Monoclinic Cd4AtI7 from first principles

Cd4AtI7 was derived from PbAt2 (P63mc; itself a constructed crystal) by replacing 87.5% of the At by I in an ordered pattern, then replacing Pb by Cd.

How was it computed?
r2SCAN+rVV10: meta-GGA DFT (our DFT code), gave the structure
HSE06: hybrid DFT (VASP), at the r2SCAN+rVV10 geometry
rVV10: plane-wave DFT (our DFT code), relaxed for itself
HSE12: hybrid DFT (our DFT code), at the r2SCAN+rVV10 geometry

Computing times, on virtual CPUs of a shared AMD EPYC server
Method | k-points | One run
r2SCAN+rVV10 (our DFT code) | 6×4×6 | 2.6 min on 4 CPUs
r2SCAN+rVV10 (VASP) | 6×4×6 | not given
rVV10 (our DFT code) | 6×4×6 | 2.2 min on 4 CPUs
SCAN+rVV10 (VASP) | 6×4×6 | not given
r2SCAN (our DFT code) | 6×4×6 | 2.9 min on 2 CPUs
HSE12 (our DFT code) | 4×2×4 | 3.3 min on 8 CPUs
HSE06 (VASP) | 4×2×4 | not given
One run is the wall time to compute the 12-atom cell from scratch, at fixed geometry with those k-points, plus any analysis of its bands, orbitals and charges, which differs between methods. Semilocal runs correct the energies, forces and stresses of HSE12 (our DFT code) and HSE06 (VASP) for a coarse k-mesh, and a single run's time leaves them out.

Spin-orbit coupling is left out of the properties listed below, though the crystal holds I. The formation energy's elemental references include the I2 molecule. Spin-orbit coupling splits the 6p bands of At by 2 eV or more, so the gaps, masses and densities of states of a method without it are rough. HSE12 is a refit of the screened hybrid HSE06, with more exact exchange. The HSE06 k-mesh is coarse, which can put its gap about 0.05 eV off.

Where are the atoms?
The crystal is monoclinic (Cm). Its primitive cell in POSCAR format:
Cd4AtI7
1.0
-4.2621 0 0
0 7.374 0.0002
-2.131 -3.6873 -13.8275
Cd At I
4 1 7
Direct
0.9992 0.3341 0.0016
0.4988 0.8343 0.0024
0.7502 0.9168 0.4996
0.2507 0.4158 0.4985
0.0646 0.9353 0.8709
0.5614 0.4384 0.8772
0.3122 0.6884 0.3756
0.8124 0.1872 0.3751
0.1882 0.146 0.6235
0.6885 0.6442 0.623
0.937 0.7288 0.126
0.4368 0.2305 0.1264

What does the calculation predict?
Property | r2SCAN+rVV10 | HSE06 | rVV10 | HSE12
Band gap (eV) | 2.34 | 2.87 | 1.72 | 3.12
Formation energy (eV/atom) | −0.954 | n/a | −0.875 | n/a
Volume per atom (Å³) | 36.21 | n/a | 36.92 | n/a

In r2SCAN+rVV10 the gap is direct; the valence edge is mainly At p; the conduction edge is mainly Cd s and I p.